Relaxed surfaces of Ca3Ru2O7 (Cmc21)

Miller indices refer to the conventional cell with roughly a = 19.5 Å, b = 5.4 Å, c = 5.6 Å. A slab's termination, or an adsorbate's site, needn't be the most stable one. Unless it was free, the lattice is the bulk crystal's, which may come from another functional.

A (311) slab (24 Ca, 56 O and 16 Ru atoms, net moment 32 μB), relaxed in r2SCAN with the first 43 atoms held:
96
Lattice="7.724 0 0 -2.1159 11.3197 0 0 0 29.2412" pbc="T T F"
O 3.699 5.905 11.781
Ca 1.665 1.541 11.949
Ca 5.476 1.513 11.995
O -0.821 5.558 12.364
Ca 1.49 9.786 12.427
Ca 5.404 9.813 12.381
O -0.15 2.841 12.482
O 1.354 7.32 12.47
O 2.958 3.433 12.868
O 3.589 0.659 13.038
Ru -0.584 7.42 12.995
Ru 3.297 7.43 12.978
Ca 1.241 4.935 13.411
O 6.924 0.38 13.507
Ca 4.982 4.871 13.518
O 5.211 7.541 13.479
O -0.396 9.275 13.676
O 2.938 8.997 14.144
O 5.339 2.651 14.182
Ru 3.401 2.141 14.346
Ru 7.282 2.152 14.328
O 1.472 1.658 14.47
O 2.958 6.128 14.473
O -0.15 6.75 14.809
O -0.04 3.931 15.097
Ca -0.379 10.858 15.312
Ca 3.535 10.886 15.266
O 3.165 3.584 15.681
Ca 1.665 7.838 15.698
Ca 5.476 7.811 15.744
O 3.836 0.867 15.799
O 5.339 5.346 15.787
O 6.943 1.459 16.185
Ru 3.401 5.445 16.312
Ru -0.442 5.455 16.295
O 5.459 10.004 16.355
Ca 5.227 2.961 16.728
Ca 1.243 2.897 16.835
O 1.472 5.566 16.796
O 1.069 9.725 16.823
O 3.589 7.301 16.992
O 1.6 0.676 17.499
O -0.8 7.022 17.461
O 5.216 1.389 7.997
O -0.598 10.885 8.379
Ca 5.423 3.404 8.733
Ca 7.028 0.485 8.851
Ca 1.581 3.647 8.878
Ca 3.592 0.437 9.115
O 2.903 7.568 9.102
O 3.623 4.756 9.179
O 5.084 9.254 9.185
O -0.84 5.348 9.457
O -0.261 2.633 9.67
Ru -0.794 9.594 9.691
Ru 3.185 9.249 9.783
Ca 4.945 6.698 9.961
O 1.211 9.46 10.105
O 2.918 2.34 10.172
Ca 0.934 6.935 10.24
O 3.385 11.147 10.434
O 1.401 4.691 10.855
Ru -0.542 4.143 10.99
Ru 3.345 4.126 11.003
O 5.251 3.615 11.116
O -1.049 8.042 11.072
O -0.781 10.86 11.109
O 3.583 8.771 11.589
Ru 3.532 0.198 17.681
Ru 7.372 0.2 17.671
O 6.932 4.104 17.725
O 3.33 11.021 17.803
O 3.971 2.025 18.292
O 3.792 4.866 18.275
Ca -0.309 8.897 18.476
Ca 3.572 8.881 18.579
O 7.118 1.631 19.028
Ca 1.695 5.815 19.014
O 1.588 3.36 19.13
Ca 5.645 5.984 19.134
O -1.818 10.4 19.131
Ru 3.572 3.302 19.625
Ru -0.417 3.564 19.555
O 1.64 8.001 19.563
O 1.178 11.049 19.615
O 5.232 8.002 19.952
O 5.434 3.57 20.15
Ca 1.412 0.984 20.175
O -0.146 5.27 20.192
Ca 5.365 0.912 20.387
Ru 1.363 9.472 20.724
O 3.294 9.914 20.697
Ru 5.32 9.727 20.861
O 3.293 2.143 21.006
O -0.402 9.505 21.237
O 7.407 0.149 21.526

A (201) slab (18 Ca, 42 O and 12 Ru atoms, net moment 19.9 μB), relaxed in r2SCAN with the first 30 atoms held:
72
Lattice="5.3738 0 0 -2.6869 11.1979 0 0 0 29.3747" pbc="T T F"
Ca 1.256 8.246 11.749
O -1.816 8.467 12.136
O 2.42 5.87 12.173
O 0.279 10.324 12.226
O -2.42 11.195 12.329
O 3.651 1.885 12.428
Ca 1.381 1.923 12.898
Ru -1.357 6.74 12.989
Ru 4.044 0.256 13.493
O -0.964 4.994 13.848
O 0.279 7.599 13.78
Ca 1.306 5.38 14.12
Ca -1.256 9.621 14.159
O 1.816 9.842 14.546
O 2.408 0.5 14.636
O 2.954 7.245 14.583
O -0.267 1.372 14.739
O 1.723 3.26 14.837
Ca 3.993 3.297 15.308
Ru 1.357 8.115 15.398
Ru 1.33 1.631 15.903
O -0.279 8.974 16.19
O 0.964 6.368 16.258
Ca -1.306 6.754 16.529
Ca 1.256 10.995 16.569
O 0.871 0.018 16.956
O 2.966 1.875 17.045
O 2.42 8.619 16.993
O 0.267 2.746 17.149
O 3.651 4.634 17.247
O 0.839 9.934 7.486
O 3.071 8.249 7.733
Ca -1.305 10.24 8.091
O 4.838 1.776 8.481
Ru 1.503 8.716 8.642
Ru 4.2 3.452 8.811
O 0.21 4.776 8.981
Ca -1.34 6.798 9.292
Ca 1.445 2.606 9.399
O 2.88 4.608 9.568
O 1.77 7.083 9.777
O -0.297 8.908 9.791
O 1.81 0.47 9.943
O 2.354 9.826 9.977
Ca 4.056 0.592 10.473
Ru 1.302 5.346 10.537
Ru -1.329 10.047 11.066
O -0.341 6.18 11.343
O 1.004 3.593 11.418
Ca 4.006 4.037 11.754
Ca 1.368 4.656 17.707
Ru -1.351 9.479 17.823
Ru 4.069 2.981 18.297
O -0.945 7.711 18.642
O 0.292 10.354 18.573
Ca 1.464 1.151 18.941
Ca 1.308 8.164 19.03
O 4.596 1.375 19.341
O 2.373 3.244 19.42
O -0.219 4.038 19.515
O -2.373 9.935 19.51
O 1.689 5.959 19.722
Ca -1.304 5.919 19.941
Ru 1.332 10.891 20.283
Ru 1.537 4.32 20.793
O 2.504 0.672 20.944
O 0.753 9.249 21.04
Ca 4.084 2.5 21.341
Ca -1.32 10.085 21.532
O 3.184 4.666 21.57
O 5.019 0.301 21.741
O 0.539 3.739 22.071

A (021) slab (30 Ca, 70 O and 20 Ru atoms, net moment 42 μB), relaxed in r2SCAN with the first 44 atoms held:
120
Lattice="11.5157 0 0 -4.9158 10.4138 0 0 0 26.7675" pbc="T T F"
Ca 1.547 2.441 11.308
O 5.591 4.573 11.274
O 1.749 7.008 11.274
Ru 6.329 6.395 11.518
Ru 3.082 8.453 11.518
Ca 4.347 0.013 11.631
Ca -1.844 3.936 11.631
O 8.119 5.59 11.82
O 7.082 8.244 11.764
O 1.589 9.728 11.82
O 4.432 9.923 11.764
O 4.13 2.268 12.003
O 0.288 4.702 12.003
O 8.292 2.133 12.346
O -1.611 8.409 12.346
Ca 3.551 5.604 12.674
Ru 9.967 1.148 12.752
Ru -3.217 9.503 12.752
Ca 6.327 3.138 12.907
Ca 0.137 7.062 12.907
O 0.127 0.2 13.215
O 5.875 6.341 13.476
O 3.226 8.02 13.476
O 1.869 2.95 13.573
O 2.918 0.355 13.692
O -0.924 2.79 13.692
Ca 5.474 8.637 13.726
Ru 3.656 2.178 13.936
Ru 0.409 4.236 13.936
Ca 8.274 6.209 14.049
Ca 2.083 10.132 14.049
O 5.446 1.372 14.238
O 4.409 4.027 14.183
O -1.084 5.51 14.238
O 1.759 5.706 14.183
O 9.13 0.485 14.421
O -3.459 8.464 14.421
O 7.232 4.191 14.765
O 0.703 8.329 14.765
Ca 0.878 1.386 15.092
Ru 5.626 5.286 15.17
Ru 2.378 7.344 15.17
Ca 8.979 2.844 15.326
Ca -1.261 9.334 15.326
O 5.512 8.697 7.948
O 8.386 6.227 7.953
O 2.051 10.242 7.953
Ru 7.041 7.569 8.083
Ru 3.839 9.598 8.083
Ca 5.21 1.125 8.232
Ca 2.397 3.782 8.162
Ca -1.207 5.192 8.232
O 4.687 4.196 8.498
O 1.793 6.03 8.498
O 0.69 1.089 8.609
Ru 2.394 0.179 8.977
Ru -0.86 2.242 8.977
O 9.506 0.655 9.062
O -3.465 8.876 9.062
O 3.264 2.007 9.202
O 0.421 3.809 9.202
Ca 7.011 4.326 9.211
Ca 4.019 6.341 9.239
Ca 0.919 8.187 9.211
O 9.17 3.515 9.275
O -0.736 9.793 9.275
O 6.353 6.481 9.519
O 3.149 8.512 9.519
O 6.084 2.235 9.918
O -0.576 6.456 9.918
Ru 4.423 3.285 10.286
Ru 1.082 5.402 10.286
Ca 6.283 9.914 10.28
Ca 7.788 0.899 10.52
Ca -2.511 7.427 10.52
O 2.819 4.448 10.618
O 1.954 0.175 11.115
O -0.676 1.842 11.115
O 4.531 7.15 11.286
O 4.082 6.441 15.645
O 3.257 2.055 15.864
O 0.468 3.823 15.864
O 5.786 9.129 16.02
O 6.877 6.521 16.119
O 2.962 9.003 16.119
Ca 2.744 4.329 16.228
Ru 9.25 -0.001 16.392
Ru -3.949 8.364 16.392
Ca 5.613 1.969 16.53
Ca -0.615 5.916 16.53
O 10.567 1.495 16.607
O -3.159 10.194 16.607
O 7.734 1.241 16.661
O 5.104 4.197 16.714
O 1.616 6.407 16.714
O -2.179 7.523 16.661
O 9.453 4.014 17.315
O -0.405 10.262 17.315
Ru 2.974 1.095 17.696
Ru -0.279 3.157 17.696
O 1.441 2.273 17.791
Ca 4.832 7.625 17.762
Ca 7.643 5.399 17.93
Ca 1.619 9.216 17.93
O 7.242 8.275 18.263
O 4.392 10.082 18.263
Ca 0.162 0.256 18.528
O 4.248 2.283 18.48
O 0.251 4.816 18.48
O 3.072 4.846 18.543
Ca 8.513 2.122 18.606
Ru 4.916 4.177 18.596
Ru 1.679 6.228 18.596
Ca -1.715 8.604 18.606
O 6.72 3.409 18.664
O 0.214 7.532 18.664
O 5.639 5.836 18.941
O 2.871 7.591 18.941
O 2.439 0.202 19.222
O -0.858 2.292 19.222
